Relaxed structures: Fm-3m NdTe(100) on P63/mmc WSe2(0001)

7 cells of NdTe(100) on 15 of WSe2(0001), with [01-3] along [1-210]; the film is strained by +2.2% and −1.6% in the plane and +0.2% along its normal. The learned potential PET-MAD placed the film on the substrate, for up to three pairs of terminations. DFT then relaxed up to 6 Å on each side of the interface, with the rest of the substrate held and the rest of the film rigid, and the same atoms of each slab alone.

The interface (28 Nd, 120 Se, 28 Te and 60 W atoms), relaxed in r2SCAN+rVV10:
236
Lattice="-4.949 -8.5719 0 11.5476 -8.5719 0 0 0 50.4" pbc="T T F"
Se 3.306 -13.341 7.034
Se 6.605 -13.341 7.034
Se -1.643 -10.484 7.034
Se 1.656 -10.484 7.034
Se 4.955 -10.484 7.034
Se 8.255 -10.484 7.034
Se -3.293 -7.626 7.034
Se 0.006 -7.626 7.034
Se 3.306 -7.626 7.034
Se 6.605 -7.626 7.034
Se 9.904 -7.626 7.034
Se -1.643 -4.769 7.034
Se 1.656 -4.769 7.034
Se 4.955 -4.769 7.034
Se 0.006 -1.912 7.034
W 6.602 -15.246 8.697
W 1.653 -12.388 8.697
W 4.953 -12.388 8.697
W 8.252 -12.388 8.697
W -3.296 -9.531 8.697
W 0.004 -9.531 8.697
W 3.303 -9.531 8.697
W 6.602 -9.531 8.697
W 9.902 -9.531 8.697
W -1.646 -6.674 8.697
W 1.653 -6.674 8.697
W 4.953 -6.674 8.697
W 8.252 -6.674 8.697
W 0.004 -3.817 8.697
W 3.303 -3.817 8.697
Se 3.303 -13.341 10.358
Se 6.603 -13.341 10.358
Se -1.646 -10.484 10.358
Se 1.653 -10.484 10.358
Se 4.953 -10.484 10.358
Se 8.252 -10.484 10.358
Se -3.296 -7.627 10.358
Se 0.004 -7.627 10.358
Se 3.303 -7.627 10.358
Se 6.603 -7.627 10.358
Se 9.902 -7.627 10.358
Se -1.646 -4.769 10.358
Se 1.654 -4.769 10.358
Se 4.953 -4.769 10.358
Se 0.004 -1.912 10.358
Se 6.599 -15.239 13.674
Se 1.65 -12.382 13.674
Se 4.949 -12.382 13.674
Se 8.248 -12.382 13.674
Se -3.299 -9.524 13.674
Se 0 -9.524 13.674
Se 3.299 -9.524 13.674
Se 6.599 -9.524 13.674
Se 9.898 -9.524 13.674
Se -1.65 -6.667 13.674
Se 1.65 -6.667 13.674
Se 4.949 -6.667 13.674
Se 8.248 -6.667 13.674
Se 0 -3.81 13.674
Se 3.299 -3.81 13.674
W 3.299 -13.334 15.34
W 6.599 -13.334 15.34
W -1.65 -10.477 15.34
W 1.65 -10.477 15.34
W 4.949 -10.477 15.34
W 8.248 -10.477 15.34
W -3.299 -7.619 15.34
W 0 -7.619 15.34
W 3.299 -7.619 15.34
W 6.599 -7.619 15.34
W 9.898 -7.619 15.34
W -1.65 -4.762 15.34
W 1.65 -4.762 15.34
W 4.949 -4.762 15.34
W 0 -1.905 15.34
Se 6.599 -15.239 17.006
Se 1.65 -12.382 17.006
Se 4.949 -12.382 17.006
Se 8.248 -12.382 17.006
Se -3.299 -9.524 17.006
Se 0 -9.524 17.006
Se 3.299 -9.524 17.006
Se 6.599 -9.524 17.006
Se 9.898 -9.524 17.006
Se -1.65 -6.667 17.006
Se 1.65 -6.667 17.006
Se 4.949 -6.667 17.006
Se 8.248 -6.667 17.006
Se 0 -3.81 17.006
Se 3.299 -3.81 17.006
Se 3.299 -13.334 20.216
Se 6.599 -13.334 20.216
Se -1.65 -10.477 20.216
Se 1.65 -10.477 20.216
Se 4.949 -10.477 20.216
Se 8.248 -10.477 20.216
Se -3.299 -7.619 20.216
Se 0 -7.619 20.216
Se 3.299 -7.619 20.216
Se 6.599 -7.619 20.216
Se 9.898 -7.619 20.216
Se -1.65 -4.762 20.216
Se 1.65 -4.762 20.216
Se 4.949 -4.762 20.216
Se 0 -1.905 20.216
W 6.599 -15.239 21.882
W 1.65 -12.382 21.882
W 4.949 -12.382 21.882
W 8.248 -12.382 21.882
W -3.299 -9.524 21.882
W 0 -9.524 21.882
W 3.299 -9.524 21.882
W 6.599 -9.524 21.882
W 9.898 -9.524 21.882
W -1.65 -6.667 21.882
W 1.65 -6.667 21.882
W 4.949 -6.667 21.882
W 8.248 -6.667 21.882
W 0 -3.81 21.882
W 3.299 -3.81 21.882
Se 3.299 -13.334 23.548
Se 6.599 -13.334 23.548
Se -1.65 -10.477 23.548
Se 1.65 -10.477 23.548
Se 4.949 -10.477 23.548
Se 8.248 -10.477 23.548
Se -3.299 -7.619 23.548
Se 0 -7.619 23.548
Se 3.299 -7.619 23.548
Se 6.599 -7.619 23.548
Se 9.898 -7.619 23.548
Se -1.65 -4.762 23.548
Se 1.65 -4.762 23.548
Se 4.949 -4.762 23.548
Se 0 -1.905 23.548
Se 6.592 -15.246 26.759
Se 1.646 -12.373 26.777
Se 4.926 -12.399 26.759
Se 8.257 -12.384 26.796
Se -3.306 -9.53 26.761
Se -0.007 -9.514 26.793
Se 3.272 -9.539 26.764
Se 6.612 -9.521 26.775
Se 9.867 -9.537 26.784
Se -1.659 -6.674 26.791
Se 1.627 -6.67 26.764
Se 4.947 -6.675 26.77
Se 8.233 -6.677 26.793
Se -0.025 -3.808 26.781
Se 3.289 -3.822 26.766
W 6.591 -13.345 28.424
W -1.666 -10.479 28.433
W 4.954 -10.474 28.403
W -3.319 -7.634 28.442
W 3.275 -7.621 28.419
W 9.903 -7.627 28.435
W 1.627 -4.776 28.434
W 4.96 -4.762 28.431
W -0.008 -1.894 28.433
W 3.272 -13.339 28.454
W 1.63 -10.487 28.464
W 8.224 -10.485 28.481
W 0 -7.607 28.462
W 6.584 -7.635 28.464
W -1.651 -4.777 28.468
Se 6.588 -15.224 30.106
Se 4.942 -12.368 30.052
Se 8.226 -12.428 30.143
Se -3.299 -9.545 30.112
Se -0.04 -9.515 30.139
Se 3.321 -9.531 30.072
Se 6.55 -9.537 30.149
Se 9.9 -9.514 30.113
Se -1.68 -6.697 30.129
Se 1.672 -6.66 30.14
Se 4.902 -6.665 30.087
Se 8.261 -6.691 30.134
Se 0.002 -3.777 30.131
Se 3.287 -3.835 30.06
Se 1.634 -12.387 30.17
Te 2.227 -9.296 33.348
Te 4.825 -12.955 33.381
Te 8.606 -10.497 33.369
Te -4.132 -8.064 33.374
Te 6.012 -6.823 33.356
Te -0.373 -5.634 33.351
Te 3.415 -3.171 33.367
Nd 0.24 -2.589 33.436
Nd 8.006 -13.543 33.461
Nd 1.652 -12.342 33.5
Nd 5.428 -9.869 33.467
Nd -0.932 -8.707 33.476
Nd 9.162 -7.426 33.45
Nd 2.802 -6.247 33.466
Nd 4.81 -12.952 36.519
Nd 8.598 -10.515 36.514
Nd 2.243 -9.288 36.481
Nd -4.128 -8.061 36.524
Nd 5.989 -6.828 36.489
Nd -0.361 -5.608 36.497
Nd 3.417 -3.169 36.493
Te 8.001 -13.574 36.612
Te 1.638 -12.344 36.649
Te 5.418 -9.893 36.616
Te -0.945 -8.675 36.62
Te 9.181 -7.448 36.605
Te 2.816 -6.227 36.619
Te 0.234 -2.55 36.599
Te 4.822 -12.968 39.673
Te 8.592 -10.519 39.673
Te 2.229 -9.295 39.673
Te -4.134 -8.07 39.673
Te 6 -6.846 39.673
Te -0.363 -5.621 39.673
Te 3.408 -3.172 39.673
Nd 8.004 -13.581 39.857
Nd 1.641 -12.357 39.857
Nd 5.412 -9.908 39.857
Nd -0.951 -8.683 39.857
Nd 9.183 -7.459 39.857
Nd 2.82 -6.234 39.857
Nd 0.227 -2.56 39.857
Nd 4.824 -12.961 42.761
Nd 8.595 -10.512 42.761
Nd 2.232 -9.287 42.761
Nd -4.131 -8.063 42.761
Nd 6.002 -6.838 42.761
Nd -0.361 -5.614 42.761
Nd 3.41 -3.165 42.761
Te 8.005 -13.574 43.218
Te 1.642 -12.35 43.218
Te 5.413 -9.901 43.218
Te -0.95 -8.676 43.218
Te 9.184 -7.452 43.218
Te 2.821 -6.227 43.218
Te 0.228 -2.553 43.218

The strained slab of Fm-3m NdTe(100) alone (28 Nd and 28 Te atoms), relaxed in r2SCAN+rVV10:
56
Lattice="-4.949 -8.5719 0 11.5476 -8.5719 0 0 0 24" pbc="T T F"
Te 4.802 -12.966 6.978
Te 8.572 -10.517 6.978
Te 2.209 -9.292 6.978
Te -4.154 -8.068 6.978
Te 5.98 -6.843 6.978
Te -0.383 -5.618 6.978
Te 3.388 -3.169 6.978
Nd 7.983 -13.578 7.526
Nd 1.62 -12.353 7.526
Nd 5.391 -9.904 7.526
Nd -0.972 -8.68 7.526
Nd 9.162 -7.455 7.526
Nd 2.799 -6.231 7.526
Nd 0.206 -2.557 7.526
Nd 4.802 -12.968 10.212
Nd 8.572 -10.518 10.212
Nd 2.21 -9.294 10.212
Nd -4.154 -8.069 10.212
Nd 5.98 -6.845 10.212
Nd -0.383 -5.62 10.212
Nd 3.388 -3.171 10.212
Te 7.983 -13.58 10.58
Te 1.62 -12.355 10.58
Te 5.391 -9.906 10.58
Te -0.972 -8.682 10.58
Te 9.162 -7.457 10.58
Te 2.799 -6.232 10.58
Te 0.206 -2.559 10.58
Te 4.797 -12.968 13.539
Te 8.568 -10.519 13.539
Te 2.205 -9.294 13.539
Te -4.158 -8.069 13.539
Te 5.976 -6.845 13.539
Te -0.387 -5.62 13.539
Te 3.383 -3.171 13.539
Nd 7.98 -13.581 13.723
Nd 1.617 -12.356 13.723
Nd 5.388 -9.907 13.723
Nd -0.975 -8.682 13.723
Nd 9.158 -7.458 13.723
Nd 2.795 -6.233 13.723
Nd 0.203 -2.56 13.723
Nd 4.8 -12.96 16.627
Nd 8.57 -10.511 16.627
Nd 2.207 -9.287 16.627
Nd -4.156 -8.062 16.627
Nd 5.978 -6.837 16.627
Nd -0.385 -5.613 16.627
Nd 3.386 -3.164 16.627
Te 7.981 -13.573 17.084
Te 1.618 -12.349 17.084
Te 5.389 -9.9 17.084
Te -0.974 -8.675 17.084
Te 9.159 -7.451 17.084
Te 2.796 -6.226 17.084
Te 0.204 -2.553 17.084
